Relaxed point defects in MgSiAsP (I212121)

Each is one defect in a periodic cell, named by the atoms that it adds and removes. Nearby atoms may have rearranged, and its site needn't be the most stable one. Unless it was free, the lattice is the bulk crystal's, which may come from another functional.

One interstitial P atom (As12Mg12P13Si12, charge -2, atomic moments summing to 0.3 μB), loosely relaxed in r2SCAN:
49
Lattice="-2.8903 -8.781 -5.2174 2.8903 -8.781 5.2174 -11.5613 0 0" pbc="T T T"
Si -11.587 -10.422 -4.051
Si -5.824 -10.164 -3.948
Mg -2.884 -7.285 -3.846
As -10.13 -5.855 -2.893
As -12.676 -8.848 -2.755
As -7.183 -8.661 -2.775
As -10.299 -11.793 -2.656
As -4.589 -11.578 -2.563
As -4.58 -5.817 -2.585
Si -11.247 -7.421 -1.565
Si -11.602 -13.156 -1.258
Mg -8.637 -10.259 -1.326
Mg -2.831 -10.176 -1.288
Si -5.897 -7.311 -1.332
Mg -8.697 -4.424 -1.255
Si -5.86 -12.891 -1.055
Mg -2.96 -4.481 -1.016
P -1.198 -6.259 -0.58
P -4.437 -8.581 -0.198
P -4.269 -14.197 -0.101
P -7.285 -0.409 -0.07
P -1.429 -11.896 -0.011
P -10.011 -8.57 -0.045
P -7.215 -6.08 0.032
P -10.246 -2.818 0.014
P -10.193 -14.286 0.111
P -4.353 -2.643 0.054
P -1.439 -0.201 0.051
P -7.258 -11.714 0.224
Mg -5.783 -16.052 0.737
Si -2.548 -7.662 0.654
Si -2.861 -13.115 1.24
Mg -0.001 -10.181 1.245
Mg -0.397 -4.616 1.243
Si -8.709 -13.067 1.325
Si -8.673 -7.289 1.251
Mg -5.632 -4.488 1.285
Mg -5.719 -10.063 1.385
P -2.922 -5.685 1.432
As -4.128 -11.708 2.618
As -9.976 -5.823 2.56
As -10.018 -11.697 2.715
As -1.671 -8.781 2.653
As -7.47 -8.7 2.72
As -4.36 -5.669 3.185
Si -2.853 -10.275 3.953
Si -8.707 -10.245 4.015
Mg -0.009 -7.294 3.964
Mg -5.937 -7.376 4.305

One interstitial As atom (As13Mg12P12Si12, charge +1), relaxed in r2SCAN:
49
Lattice="-2.8903 -8.781 -5.2174 2.8903 -8.781 5.2174 -11.5613 0 0" pbc="T T T"
Si -5.76 -10.229 -3.964
Mg -2.835 -7.357 -3.991
Mg -8.634 -7.3 -3.989
Si -11.506 -10.158 -3.907
As -4.616 -5.991 -2.697
As -10.276 -11.702 -2.608
As -7.057 -8.814 -2.625
As -4.532 -11.661 -2.529
As -12.798 -8.78 -2.516
As -10.22 -5.858 -2.544
Mg -3.698 -3.761 -2.008
Si -5.802 -13.153 -1.286
Si -5.839 -7.361 -1.253
Si -11.507 -13.162 -1.213
Mg -8.622 -10.3 -1.217
Si -11.427 -7.385 -1.248
Mg -2.854 -10.253 -1.107
Mg -8.661 -4.353 -1.132
As -1.73 -4.139 -0.426
P -4.37 -14.37 -0.059
P -10.084 -14.373 0.043
P -7.209 -11.996 0.031
P -10.003 -8.567 0.042
P -4.358 -8.511 -0.016
P -7.223 -6.129 0.013
P -4.467 -2.477 -0.03
P -1.426 -0.263 -0.011
P -7.299 -0.103 0.013
P -1.397 -12.014 0.139
P -10.033 -2.586 0.09
P -1.156 -6.288 0.229
Mg -5.78 -4.338 1.118
Si -2.965 -13.234 1.244
Mg -5.751 -10.272 1.218
Mg 0.013 -10.15 1.245
Si -2.94 -7.295 1.221
Si -8.585 -13.253 1.268
Si -8.614 -7.318 1.311
Mg 0.162 -4.257 1.391
As -4.155 -5.769 2.516
As -9.774 -11.728 2.64
As -7.349 -8.787 2.621
As -1.69 -8.729 2.598
As -4.145 -11.714 2.653
As -9.866 -5.863 2.683
Mg -5.777 -7.219 3.92
Si -8.577 -10.198 4.025
Si -3.012 -10.082 3.976
Mg 0.002 -7.32 3.991

One interstitial As atom (As13Mg12P12Si12, charge +3), loosely relaxed in r2SCAN:
49
Lattice="-2.8903 -8.781 -5.2174 2.8903 -8.781 5.2174 -11.5613 0 0" pbc="T T T"
Si -11.472 -10.269 -4.083
Mg -2.916 -7.333 -4.056
Si -5.746 -10.132 -3.966
Mg -8.642 -7.369 -3.98
As -4.528 -11.796 -2.699
As -12.845 -8.877 -2.661
As -10.395 -5.984 -2.669
As -10.246 -11.672 -2.64
As -7.005 -8.773 -2.566
As -4.452 -5.842 -2.62
As -2.155 -11.23 -2.163
Si -11.411 -13.266 -1.396
Mg -8.707 -4.404 -1.446
Si -5.817 -7.223 -1.296
Mg -8.602 -10.275 -1.203
Si -11.59 -7.392 -1.222
Mg -2.882 -4.375 -1.196
Si -5.747 -13.157 -1.15
P -10.039 -2.611 -0.194
P -7.262 -6.004 -0.094
P -7.161 -0.247 -0.078
P -1.443 -0.237 -0.064
P -10.068 -14.414 -0.026
P -4.302 -14.427 -0.015
P -1.309 -12.091 -0.041
P -10.057 -8.512 -0.045
P -1.462 -6.154 -0.043
P -4.275 -2.634 0.026
P -7.183 -11.973 0.093
P -4.488 -8.319 0.131
Mg -2.924 -10.148 0.436
Mg 0.082 -4.41 0.945
Si -2.866 -13.262 1.234
Mg 0.182 -10.218 1.231
Si -8.662 -7.238 1.177
Mg -5.775 -4.365 1.161
Si -8.676 -13.204 1.257
Mg -5.915 -10.152 1.317
Si -2.925 -7.194 1.288
As -4.055 -11.658 2.482
As -1.643 -8.795 2.487
As -9.938 -5.799 2.507
As -9.904 -11.752 2.63
As -7.469 -8.653 2.613
As -4.101 -5.709 2.619
Si -8.676 -10.189 3.884
Mg -5.7 -7.292 3.928
Mg 0.041 -7.317 3.874
Si -2.812 -10.248 3.952

One interstitial As atom (As13Mg12P12Si12, charge -1), loosely relaxed in r2SCAN:
49
Lattice="-2.8903 -8.781 -5.2174 2.8903 -8.781 5.2174 -11.5613 0 0" pbc="T T T"
Mg -8.659 -7.267 -4.317
Si -11.545 -10.405 -4.071
Si -5.817 -10.148 -3.987
Mg -2.903 -7.279 -3.893
As -12.66 -8.823 -2.807
As -10.156 -5.85 -2.802
As -10.286 -11.773 -2.67
As -7.13 -8.683 -2.726
As -4.621 -11.594 -2.605
As -4.565 -5.813 -2.611
As -7.477 -14.292 -1.929
Si -11.271 -7.452 -1.52
Mg -2.816 -10.254 -1.412
Si -11.587 -13.155 -1.286
Mg -8.606 -10.289 -1.315
Si -5.824 -7.321 -1.329
Mg -8.663 -4.438 -1.217
Si -5.902 -12.877 -1.03
Mg -2.963 -4.491 -1.043
Mg -8.853 -16.163 -0.815
P -1.262 -6.374 -0.471
P -4.378 -8.676 -0.206
P -4.312 -14.231 -0.117
P -1.441 -11.912 -0.053
P -9.991 -8.603 -0.053
P -7.231 -0.371 -0.079
P -7.168 -6.125 0.035
P -10.216 -2.789 0.005
P -4.343 -2.587 -0.032
P -1.454 -0.178 0.009
P -10.213 -14.257 0.141
P -7.25 -11.689 0.299
Si -2.683 -7.62 0.776
Si -2.881 -13.135 1.206
Mg 0.089 -10.301 1.2
Si -8.656 -7.307 1.248
Mg -0.33 -4.577 1.213
Mg -5.659 -4.42 1.21
Si -8.697 -13.074 1.354
Mg -5.723 -10.06 1.436
As -3.032 -5.55 1.508
As -1.602 -8.836 2.49
As -9.952 -5.817 2.529
As -4.134 -11.732 2.601
As -7.46 -8.678 2.745
As -9.985 -11.736 2.769
Si -2.863 -10.252 3.866
Mg -0.035 -7.275 3.889
Si -8.697 -10.229 4.015

One interstitial As atom (As13Mg12P12Si12, charge -3), loosely relaxed in r2SCAN:
49
Lattice="-2.8903 -8.781 -5.2174 2.8903 -8.781 5.2174 -11.5613 0 0" pbc="T T T"
P -4.277 -8.988 -5.058
Si -11.627 -10.538 -4.013
Si -5.821 -10.169 -3.877
Mg -2.834 -7.229 -3.681
As -10.063 -5.901 -3.087
As -12.667 -8.906 -2.755
As -7.253 -8.625 -2.818
As -10.295 -11.852 -2.599
As -4.559 -11.605 -2.554
As -4.617 -5.769 -2.568
Si -11.188 -7.403 -1.668
Si -5.948 -7.283 -1.372
Mg -8.718 -4.469 -1.351
Mg -8.681 -10.221 -1.304
Si -11.627 -13.161 -1.203
Mg -2.843 -10.176 -1.234
Si -5.84 -12.92 -1.068
Mg -2.942 -4.349 -1.127
P -1.243 -6.177 -0.911
Mg -8.805 -16.179 -0.754
P -4.472 -8.514 -0.263
P -4.21 -14.167 -0.126
P -10.055 -8.493 -0.022
P -7.249 -6.071 0.03
P -10.274 -2.871 -0.042
P -7.35 -0.556 -0.013
P -10.198 -14.268 0.145
P -1.421 -11.869 0.051
P -7.23 -11.691 0.195
P -4.347 -2.749 0.219
Mg -5.713 -16.164 0.369
Si -2.345 -7.829 0.363
Mg -0.337 -4.605 1.145
Mg -0.342 -9.824 1.236
Si -2.88 -13.081 1.251
Si -8.714 -13.012 1.32
Si -8.668 -7.272 1.298
Mg -5.661 -10.007 1.389
As -2.672 -5.82 1.4
Mg -5.648 -4.6 1.396
As -4.135 -11.699 2.641
As -10.079 -11.523 2.596
As -10.011 -5.822 2.593
As -7.423 -8.666 2.77
As -1.892 -8.67 3.038
As -4.282 -5.792 3.214
Si -8.726 -10.223 4.011
Mg 0.054 -7.356 4.043
Si -2.842 -10.407 4.12

One interstitial As atom (As13Mg12P12Si12, charge +2, atomic moments summing to 0.5 μB), relaxed in r2SCAN:
49
Lattice="-2.8903 -8.781 -5.2174 2.8903 -8.781 5.2174 -11.5613 0 0" pbc="T T T"
Si -11.476 -10.276 -4.053
Mg -2.903 -7.341 -4.057
Si -5.786 -10.16 -3.987
Mg -8.64 -7.342 -4.02
As -4.616 -11.832 -2.777
As -12.783 -8.822 -2.686
As -10.338 -5.936 -2.664
As -10.239 -11.694 -2.637
As -7.025 -8.764 -2.592
As -4.46 -5.867 -2.608
As -2.3 -11.05 -1.935
Si -11.411 -13.275 -1.374
Mg -8.69 -4.368 -1.42
Si -11.568 -7.352 -1.252
Si -5.828 -7.239 -1.291
Si -5.773 -13.154 -1.2
Mg -8.616 -10.264 -1.222
Mg -2.862 -4.384 -1.202
P -10.036 -2.609 -0.173
P -4.294 -14.402 -0.053
P -10.063 -8.501 -0.051
P -7.264 -6.004 -0.09
P -7.157 -0.268 -0.072
P -1.455 -0.251 -0.06
P -10.038 -14.442 -0.04
P -1.222 -12.146 0.038
P -1.417 -6.121 -0.018
P -4.297 -2.644 -0.02
P -7.196 -11.971 0.058
P -4.506 -8.306 0.151
Mg -2.93 -10.144 0.418
Mg 0.111 -4.345 1.056
Si -2.832 -13.273 1.223
Si -8.66 -13.211 1.244
Mg 0.187 -10.224 1.222
Si -8.658 -7.245 1.179
Mg -5.763 -4.375 1.167
Mg -5.915 -10.172 1.29
Si -2.916 -7.184 1.268
As -4.056 -11.67 2.451
As -1.646 -8.802 2.469
As -9.92 -5.818 2.522
As -9.894 -11.755 2.614
As -7.474 -8.686 2.598
As -4.131 -5.766 2.632
Si -2.833 -10.255 3.923
Si -8.677 -10.207 3.896
Mg -5.71 -7.349 3.93
Mg 0.037 -7.328 3.866

One interstitial As atom (As13Mg12P12Si12, charge -2, atomic moments summing to 0.4 μB), loosely relaxed in r2SCAN:
49
Lattice="-2.8903 -8.781 -5.2174 2.8903 -8.781 5.2174 -11.5613 0 0" pbc="T T T"
Si -11.566 -10.456 -4.046
Si -5.83 -10.156 -3.946
Mg -2.897 -7.276 -3.8
As -10.111 -5.857 -2.912
As -12.648 -8.848 -2.788
As -7.211 -8.638 -2.809
As -10.281 -11.813 -2.639
As -4.593 -11.584 -2.58
As -4.603 -5.798 -2.584
Si -11.23 -7.416 -1.576
Si -5.923 -7.301 -1.351
Mg -8.632 -10.244 -1.329
Mg -2.827 -10.171 -1.311
Mg -8.687 -4.425 -1.271
Si -11.604 -13.153 -1.243
Si -5.866 -12.89 -1.052
Mg -2.963 -4.451 -1.058
Mg -8.878 -16.188 -0.785
P -1.224 -6.268 -0.637
P -4.47 -8.596 -0.244
P -4.257 -14.182 -0.119
P -7.282 -0.444 -0.068
P -1.431 -11.878 -0.014
P -10.012 -8.562 -0.041
P -7.215 -6.072 0.036
P -10.238 -2.822 0.002
P -4.358 -2.657 0.072
P -1.435 -0.193 0.063
P -10.22 -14.268 0.158
P -7.254 -11.696 0.231
Mg -5.804 -16.034 0.648
Si -2.534 -7.755 0.592
Si -2.867 -13.102 1.228
Mg -0.004 -10.171 1.249
Mg -0.346 -4.595 1.203
Si -8.7 -13.056 1.333
Si -8.669 -7.28 1.259
Mg -5.611 -4.527 1.321
Mg -5.72 -10.042 1.391
As -2.884 -5.702 1.464
As -4.132 -11.702 2.604
As -9.975 -5.817 2.565
As -10.005 -11.678 2.718
As -1.664 -8.797 2.678
As -7.461 -8.678 2.738
As -4.406 -5.701 3.295
Si -2.847 -10.301 3.955
Si -8.702 -10.23 4.021
Mg -0.004 -7.292 3.966

One interstitial Mg atom (As12Mg13P12Si12, charge +2), relaxed in r2SCAN:
49
Lattice="-2.8903 -8.781 -5.2174 2.8903 -8.781 5.2174 -11.5613 0 0" pbc="T T T"
Si -5.776 -10.321 -3.966
Si -11.522 -10.191 -3.971
Mg -2.851 -7.294 -3.976
Mg -8.703 -7.304 -3.935
As -10.337 -11.727 -2.658
As -7.032 -8.831 -2.651
As -4.578 -5.868 -2.665
As -4.522 -11.815 -2.623
As -12.82 -8.779 -2.619
As -10.355 -5.806 -2.586
Si -11.622 -13.133 -1.293
Mg -2.902 -10.267 -1.276
Mg -8.729 -10.24 -1.277
Si -11.57 -7.332 -1.278
Si -5.844 -7.318 -1.305
Mg -8.59 -4.364 -1.321
Mg -2.959 -4.393 -1.269
Si -5.914 -13.111 -1.199
P -9.962 -2.553 -0.162
P -4.407 -8.555 -0.078
P -10.167 -14.34 -0.038
P -4.392 -14.317 0.02
P -7.316 -11.92 0.036
P -1.449 -11.927 -0.009
P -10.135 -8.508 -0.028
P -7.268 -6.115 -0.034
P -1.505 -6.141 -0.021
P -4.351 -2.652 -0.035
P -7.206 -0.202 0.001
P -1.319 -0.39 0.131
Mg 0.158 -4.246 0.835
Si -2.877 -13.102 1.244
Mg -5.845 -10.206 1.243
Mg -0.005 -10.209 1.23
Si -3.002 -7.382 1.188
Si -8.738 -7.289 1.234
Mg -5.818 -4.378 1.155
Si -8.747 -13.16 1.262
As -9.962 -11.695 2.629
As -4.113 -11.612 2.561
As -7.469 -8.704 2.59
As -1.609 -8.679 2.627
As -10.057 -5.839 2.603
As -4.202 -5.85 2.585
Mg -1.239 -5.841 2.605
Si -8.649 -10.233 3.896
Si -2.882 -10.177 3.967
Mg -5.818 -7.311 4.019
Mg 0.138 -7.462 4.369

One interstitial Mg atom (As12Mg13P12Si12, charge +1, atomic moments summing to 0.3 μB), relaxed in r2SCAN:
49
Lattice="-2.8903 -8.781 -5.2174 2.8903 -8.781 5.2174 -11.5613 0 0" pbc="T T T"
Si -5.778 -10.325 -3.952
Si -11.518 -10.183 -3.989
Mg -8.697 -7.282 -3.96
Mg -2.846 -7.292 -3.973
As -10.336 -11.719 -2.67
As -7.05 -8.813 -2.668
As -4.529 -11.835 -2.636
As -12.811 -8.78 -2.617
As -4.566 -5.876 -2.639
As -10.372 -5.807 -2.628
Si -11.619 -13.122 -1.295
Mg -2.912 -10.279 -1.294
Mg -8.743 -10.215 -1.283
Si -11.577 -7.302 -1.276
Si -5.846 -7.338 -1.299
Mg -8.604 -4.396 -1.339
Si -5.919 -13.123 -1.181
Mg -2.949 -4.391 -1.241
P -9.948 -2.557 -0.173
P -4.424 -8.599 -0.077
P -10.169 -14.329 -0.04
P -4.367 -14.33 0.013
P -7.343 -11.882 0.025
P -1.446 -11.922 -0.004
P -10.141 -8.491 -0.028
P -7.267 -6.12 -0.034
P -1.5 -6.135 -0.01
P -4.356 -2.652 -0.025
P -7.198 -0.195 -0.011
P -1.319 -0.394 0.15
Mg 0.151 -4.24 0.825
Si -8.759 -13.129 1.25
Si -2.87 -13.131 1.239
Mg -0.002 -10.204 1.234
Si -2.999 -7.406 1.172
Si -8.74 -7.276 1.238
Mg -5.811 -4.389 1.164
Mg -5.859 -10.216 1.271
As -4.112 -11.644 2.562
As -7.473 -8.692 2.611
As -1.605 -8.684 2.643
As -4.174 -5.862 2.577
As -10.054 -5.828 2.605
Mg -1.233 -5.849 2.599
As -9.968 -11.693 2.65
Si -8.65 -10.227 3.913
Si -2.886 -10.19 3.96
Mg -5.806 -7.293 4.019
Mg 0.152 -7.452 4.373

One interstitial Si atom (As12Mg12P12Si13, charge +4), relaxed in r2SCAN:
49
Lattice="-2.8903 -8.781 -5.2174 2.8903 -8.781 5.2174 -11.5613 0 0" pbc="T T T"
Mg -2.805 -7.544 -3.972
Si -11.555 -10.316 -3.933
Mg -8.687 -7.346 -3.933
Si -5.787 -10.276 -3.764
As -4.486 -5.941 -2.704
As -10.354 -5.919 -2.564
As -10.241 -11.807 -2.527
As -4.562 -11.771 -2.518
As -12.742 -8.924 -2.48
As -7.114 -8.795 -2.492
Mg -5.801 -4.411 -1.257
Si -11.559 -13.271 -1.16
Si -5.85 -13.139 -1.159
Mg -2.917 -10.3 -1.169
Si -11.561 -7.358 -1.184
Si -5.737 -7.364 -1.218
Mg -2.753 -4.498 -1.207
Mg -8.853 -4.356 -1.234
Mg -8.676 -10.272 -1.07
P -4.398 -14.409 0.007
P -1.398 -11.958 0.017
P -4.349 -8.553 0.048
P -10.159 -14.423 0.146
P -7.287 -12.009 0.116
P -10.052 -8.465 0.073
P -1.444 -6.188 0.097
P -10.166 -2.681 0.079
P -1.56 -0.356 0.07
P -7.246 -0.304 0.085
P -7.121 -6 0.175
P -4.496 -2.822 0.193
Si -2.895 -13.188 1.117
Mg -5.947 -10.165 1.213
Mg -0.017 -10.179 1.293
Si -2.944 -7.344 1.294
Mg -0.037 -4.416 1.281
Si -8.723 -13.202 1.372
Si -8.722 -7.301 1.455
Si -5.803 -4.428 1.52
As -4.23 -11.683 2.504
As -9.965 -11.685 2.662
As -1.699 -8.763 2.718
As -9.987 -5.839 2.703
As -4.253 -5.841 2.693
As -7.449 -8.763 2.756
Si -8.726 -10.273 4.039
Si -2.999 -10.248 3.997
Mg -0.02 -7.349 4.077
Mg -5.841 -7.345 4.165

One interstitial Si atom (As12Mg12P12Si13, charge +3, atomic moments summing to 0.4 μB), loosely relaxed in r2SCAN:
49
Lattice="-2.8903 -8.781 -5.2174 2.8903 -8.781 5.2174 -11.5613 0 0" pbc="T T T"
Mg -2.788 -7.475 -3.952
Si -11.548 -10.321 -3.931
Mg -8.699 -7.335 -3.943
Si -5.757 -10.188 -3.819
As -10.221 -11.832 -2.564
As -4.488 -5.917 -2.642
As -4.564 -11.723 -2.545
As -12.766 -8.921 -2.504
As -7.095 -8.762 -2.502
As -10.36 -5.926 -2.549
Si -11.554 -13.286 -1.199
Si -5.852 -13.114 -1.194
Mg -2.911 -10.302 -1.167
Si -11.582 -7.385 -1.186
Si -5.773 -7.361 -1.176
Mg -8.841 -4.421 -1.162
Mg -5.8 -4.413 -1.159
Mg -8.67 -10.276 -1.121
Mg -2.769 -4.432 -1.121
P -4.408 -14.396 -0.008
P -1.415 -11.998 0.002
P -10.138 -14.409 0.127
P -7.277 -11.992 0.113
P -10.144 -8.57 0.068
P -4.345 -8.555 0.056
P -1.449 -6.19 0.097
P -10.163 -2.686 0.083
P -7.265 -0.288 0.068
P -1.478 -0.273 0.061
P -7.197 -6.104 0.223
P -4.42 -2.704 0.236
Si -2.903 -13.205 1.152
Mg -5.907 -10.191 1.239
Mg -0.058 -10.25 1.306
Si -2.95 -7.335 1.304
Mg -0.04 -4.415 1.3
Si -8.711 -13.194 1.374
Si -8.762 -7.397 1.386
Si -5.808 -4.435 1.412
As -4.212 -11.705 2.564
As -9.96 -11.695 2.686
As -7.455 -8.788 2.723
As -1.693 -8.765 2.712
As -9.97 -5.876 2.661
As -4.27 -5.814 2.666
Si -8.706 -10.262 4.041
Si -2.958 -10.232 4.036
Mg -5.854 -7.338 4.109
Mg -0.013 -7.334 4.059

P in place of one Mg atom (As12Mg11P13Si12, charge +3), relaxed in r2SCAN:
48
Lattice="-2.8903 -8.781 -5.2174 2.8903 -8.781 5.2174 -11.5613 0 0" pbc="T T T"
P -4.206 -8.841 -5.164
Si -11.581 -10.252 -4.042
Mg -8.68 -7.316 -4.003
P -2.887 -7.308 -3.953
Si -5.727 -10.168 -3.852
As -12.93 -8.722 -2.65
As -4.529 -11.711 -2.57
As -10.361 -11.645 -2.551
As -7.044 -8.75 -2.585
As -10.324 -5.866 -2.592
As -4.397 -5.923 -2.645
Si -11.646 -13.227 -1.313
Si -5.823 -13.19 -1.259
Mg -2.952 -10.275 -1.157
Mg -8.659 -10.231 -1.193
Si -5.744 -7.389 -1.226
Si -11.602 -7.242 -1.236
Mg -8.668 -4.413 -1.227
Mg -2.831 -4.35 -1.152
P -10.133 -8.498 -0.059
P -4.349 -14.382 -0.024
P -7.338 -12.065 -0.002
P -1.414 -11.987 -0.023
P -7.154 -6.076 -0.041
P -1.485 -6.11 0.034
P -10.131 -2.648 -0.049
P -4.222 -2.55 -0.001
P -7.205 -0.284 -0.009
P -10.238 -14.532 0.067
P -4.339 -8.559 0.067
Si -2.859 -13.202 1.157
Mg -5.763 -10.393 1.233
Mg 0.008 -10.219 1.185
Si -8.634 -7.301 1.166
Mg -0.031 -4.354 1.19
Mg -5.762 -4.284 1.221
Si -2.915 -7.317 1.295
Si -8.718 -13.185 1.38
As -7.372 -8.783 2.488
As -9.928 -5.857 2.485
As -4.024 -11.824 2.649
As -1.623 -8.778 2.593
As -4.187 -5.834 2.604
As -9.974 -11.635 2.651
Si -8.585 -10.161 3.908
Si -2.842 -10.232 3.945
Mg -5.758 -7.39 3.941
Mg -0.011 -7.244 3.907

P in place of one Mg atom (As12Mg11P13Si12, charge +1), loosely relaxed in r2SCAN:
48
Lattice="-2.8903 -8.781 -5.2174 2.8903 -8.781 5.2174 -11.5613 0 0" pbc="T T T"
P -2.929 -7.375 -4.195
Si -11.606 -10.209 -4.018
Mg -8.686 -7.323 -4.005
Si -5.846 -10.358 -3.926
As -12.969 -8.666 -2.693
As -4.355 -6.009 -2.724
As -4.535 -11.752 -2.604
As -10.346 -11.629 -2.594
As -7.062 -8.822 -2.639
As -10.307 -5.798 -2.634
Si -5.74 -7.424 -1.304
Si -11.612 -7.201 -1.295
Mg -2.827 -4.388 -1.269
Si -11.535 -13.162 -1.248
Si -5.781 -13.174 -1.241
Mg -8.673 -10.225 -1.193
Mg -2.959 -10.246 -1.244
Mg -8.648 -4.413 -1.218
P -1.441 -11.954 -0.054
P -10.165 -8.475 -0.061
P -7.174 -6.148 -0.065
P -4.324 -14.398 -0.016
P -7.156 -11.899 0.006
P -4.312 -8.532 0.041
P -1.464 -6.078 0.041
P -10.121 -2.657 -0.029
P -4.368 -2.735 -0.023
P -7.236 -0.275 -0.032
P -10.093 -14.253 0.15
P -1.479 -0.297 0.151
Si -2.825 -13.221 1.166
Mg -0.016 -10.213 1.19
Si -8.651 -7.325 1.213
Mg -5.829 -4.397 1.245
Mg 0.034 -4.391 1.248
Si -8.61 -13.02 1.292
Mg -5.718 -10.262 1.306
Si -2.9 -7.297 1.304
As -4.055 -11.822 2.61
As -9.927 -11.603 2.626
As -7.4 -8.75 2.628
As -1.633 -8.783 2.627
As -9.876 -5.866 2.607
As -4.181 -5.844 2.656
Si -2.886 -10.275 3.944
Si -8.674 -10.181 3.995
Mg 0.042 -7.345 4.005
Mg -5.831 -7.253 4.078

P in place of one Mg atom (As12Mg11P13Si12, charge +2, atomic moments summing to 0.5 μB), loosely relaxed in r2SCAN:
48
Lattice="-2.8903 -8.781 -5.2174 2.8903 -8.781 5.2174 -11.5613 0 0" pbc="T T T"
P -2.924 -7.374 -4.059
Si -11.6 -10.224 -4.033
Mg -8.685 -7.318 -4.005
Si -5.789 -10.269 -3.888
As -12.961 -8.711 -2.656
As -4.374 -5.982 -2.676
As -4.522 -11.728 -2.586
As -10.354 -11.626 -2.582
As -7.048 -8.782 -2.614
As -10.329 -5.833 -2.623
Si -11.582 -13.18 -1.287
Si -5.795 -13.176 -1.25
Si -5.746 -7.406 -1.256
Si -11.612 -7.225 -1.268
Mg -2.958 -10.269 -1.172
Mg -8.664 -10.224 -1.197
Mg -8.664 -4.421 -1.228
Mg -2.832 -4.37 -1.21
P -10.151 -8.487 -0.063
P -4.334 -14.389 -0.018
P -7.231 -11.967 0.002
P -1.422 -11.975 -0.026
P -7.169 -6.114 -0.046
P -1.473 -6.094 0.038
P -10.127 -2.654 -0.043
P -4.302 -2.647 -0.01
P -7.223 -0.276 -0.023
P -10.116 -14.352 0.056
P -4.329 -8.541 0.066
P -1.421 -0.206 0.087
Si -2.836 -13.221 1.171
Mg -0.004 -10.212 1.191
Si -8.651 -7.313 1.193
Mg 0.005 -4.376 1.221
Mg -5.799 -4.338 1.23
Si -8.663 -13.094 1.319
Mg -5.738 -10.321 1.284
Si -2.905 -7.302 1.303
As -4.039 -11.828 2.633
As -9.951 -11.623 2.633
As -7.392 -8.762 2.564
As -1.63 -8.781 2.612
As -9.899 -5.857 2.556
As -4.178 -5.828 2.625
Si -2.867 -10.254 3.945
Si -8.633 -10.177 3.947
Mg -5.78 -7.32 3.993
Mg 0.012 -7.292 3.953

As in place of one Mg atom (As13Mg11P12Si12, charge +3), loosely relaxed in r2SCAN:
48
Lattice="-2.8903 -8.781 -5.2174 2.8903 -8.781 5.2174 -11.5613 0 0" pbc="T T T"
Si -11.565 -10.26 -4.046
Mg -8.679 -7.318 -4.011
Si -5.746 -10.186 -3.86
As -2.879 -7.314 -3.936
As -4.526 -11.713 -2.584
As -10.346 -11.64 -2.557
As -12.859 -8.791 -2.593
As -7.045 -8.745 -2.592
As -10.321 -5.869 -2.607
As -4.461 -5.86 -2.591
Si -11.635 -13.198 -1.317
Si -5.813 -13.187 -1.267
Mg -8.652 -10.222 -1.191
Si -5.769 -7.377 -1.218
Si -11.576 -7.249 -1.23
Mg -8.678 -4.42 -1.227
Mg -2.959 -10.285 -1.147
Mg -2.826 -4.341 -1.14
P -10.167 -14.454 0.004
P -4.35 -14.38 -0.025
P -7.314 -12.051 -0.01
P -1.418 -11.989 -0.011
P -10.123 -8.5 -0.04
P -7.175 -6.08 -0.021
P -1.476 -6.117 0.022
P -10.13 -2.656 -0.04
P -4.246 -2.56 -0.003
P -7.207 -0.279 -0.018
P -1.386 -0.138 0.005
P -4.343 -8.545 0.053
Si -2.879 -13.189 1.167
Mg -5.768 -10.363 1.231
Mg 0.009 -10.224 1.188
Si -8.64 -7.305 1.193
Mg -0.022 -4.371 1.198
Mg -5.767 -4.296 1.218
Si -2.909 -7.317 1.283
Si -8.701 -13.172 1.36
As -7.382 -8.785 2.515
As -9.921 -5.857 2.515
As -4.052 -11.807 2.647
As -9.966 -11.649 2.639
As -1.628 -8.783 2.581
As -4.173 -5.83 2.589
Si -8.597 -10.189 3.911
Si -2.851 -10.229 3.937
Mg -5.742 -7.381 3.925
Mg -0.026 -7.251 3.903

As in place of one Mg atom (As13Mg11P12Si12, charge +1), relaxed in r2SCAN:
48
Lattice="-2.8903 -8.781 -5.2174 2.8903 -8.781 5.2174 -11.5613 0 0" pbc="T T T"
As -2.9 -7.333 -4.156
Si -11.593 -10.213 -4.016
Mg -8.676 -7.322 -4.017
Si -5.845 -10.337 -3.925
As -4.52 -11.734 -2.612
As -10.341 -11.632 -2.605
As -7.054 -8.8 -2.632
As -12.9 -8.731 -2.622
As -4.428 -5.923 -2.63
As -10.301 -5.824 -2.639
Si -5.77 -13.167 -1.258
Si -11.546 -13.145 -1.271
Si -5.763 -7.395 -1.274
Si -11.583 -7.229 -1.276
Mg -2.952 -10.259 -1.204
Mg -8.665 -10.227 -1.2
Mg -8.663 -4.414 -1.217
Mg -2.834 -4.368 -1.213
P -4.323 -14.385 -0.017
P -10.025 -14.227 0.017
P -1.437 -11.968 -0.026
P -7.154 -11.91 -0.001
P -10.145 -8.486 -0.036
P -4.322 -8.521 0.039
P -7.199 -6.142 -0.034
P -1.45 -6.095 0.032
P -10.124 -2.656 -0.024
P -4.381 -2.717 -0.002
P -7.236 -0.266 -0.035
P -1.534 -0.346 0.045
Si -2.848 -13.205 1.199
Mg -0.01 -10.222 1.2
Si -8.66 -7.324 1.236
Mg -5.83 -4.398 1.249
Mg 0.031 -4.393 1.243
Si -8.601 -13.052 1.278
Mg -5.734 -10.251 1.295
Si -2.89 -7.301 1.292
As -4.089 -11.794 2.616
As -9.932 -11.651 2.603
As -7.416 -8.764 2.632
As -1.639 -8.791 2.617
As -9.891 -5.863 2.616
As -4.158 -5.837 2.628
Si -2.893 -10.268 3.946
Si -8.686 -10.222 3.967
Mg -5.791 -7.278 4.012
Mg 0.011 -7.337 3.984
